Relaxed structures: Fm-3m NaI(100) on P213 RuSi(100)

1 cell of NaI(100) on 1 of RuSi(100), with [01-1] along [010]; the film is strained by +4.2% and +4.2% in the plane and −1.6% along its normal. The learned potential PET-MAD placed the film on the substrate, for up to three pairs of terminations. DFT then relaxed up to 6 Å on each side of the interface, with the rest of the substrate held and the rest of the film rigid, and the same atoms of each slab alone.

The interface (6 I, 6 Na, 20 Ru and 20 Si atoms), relaxed in r2SCAN+rVV10:
52
Lattice="4.7012 0 0 0 4.7012 0 0 0 53.76" pbc="T T F"
Ru 0.489 2.013 6.813
Si 2.884 2.802 6.844
Si 0.423 4.338 7.54
Ru 2.851 0.481 7.695
Si 4.277 1.938 9.034
Ru 1.84 2.915 9.028
Si 1.954 0.434 9.908
Ru 4.151 4.15 10.047
Ru 0.548 1.787 11.266
Si 2.766 2.766 11.419
Si 0.413 4.288 12.239
Ru 2.915 0.565 12.391
Ru 1.786 2.915 13.612
Si 4.288 1.938 13.764
Si 1.938 0.413 14.589
Ru 4.136 4.136 14.741
Ru 0.565 1.786 15.962
Si 2.763 2.763 16.114
Si 0.413 4.288 16.94
Ru 2.915 0.565 17.092
Ru 1.786 2.915 18.313
Si 4.288 1.938 18.465
Si 1.938 0.413 19.291
Ru 4.136 4.136 19.442
Ru 0.565 1.786 20.663
Si 2.763 2.763 20.815
Si 0.413 4.288 21.641
Ru 2.915 0.565 21.793
Ru 1.786 2.915 23.014
Si 4.288 1.938 23.166
Si 1.932 0.412 23.998
Ru 4.15 4.137 24.131
Ru 0.55 1.795 25.346
Si 2.743 2.8 25.506
Ru 2.886 0.579 26.376
Si 0.411 4.309 26.41
Ru 1.811 2.827 27.702
Si 4.243 2.006 27.905
Si 1.839 0.431 28.528
Ru 4.175 4.389 28.724
Na 2.277 2.221 31.074
I 4.569 4.355 31.454
I 2.138 2.04 34.434
Na 4.46 4.404 34.554
Na 2.154 2.05 37.632
I 4.504 4.401 37.632
I 2.154 2.05 40.771
Na 4.504 4.401 40.771
Na 2.17 2.057 43.941
I 4.504 4.402 43.883
Na 4.511 4.4 46.946
I 2.158 2.048 47.096

The strained slab of Fm-3m NaI(100) alone (6 I and 6 Na atoms), relaxed in r2SCAN+rVV10:
12
Lattice="4.7012 0 0 0 4.7012 0 0 0 28.8" pbc="T T F"
I 4.523 4.415 6.505
Na 2.174 2.063 6.656
I 2.17 2.068 9.72
Na 4.522 4.416 9.663
Na 2.169 2.067 12.831
I 4.52 4.417 12.831
I 2.169 2.067 15.97
Na 4.52 4.417 15.97
Na 2.185 2.074 19.139
I 4.519 4.418 19.081
Na 4.526 4.417 22.144
I 2.173 2.064 22.295
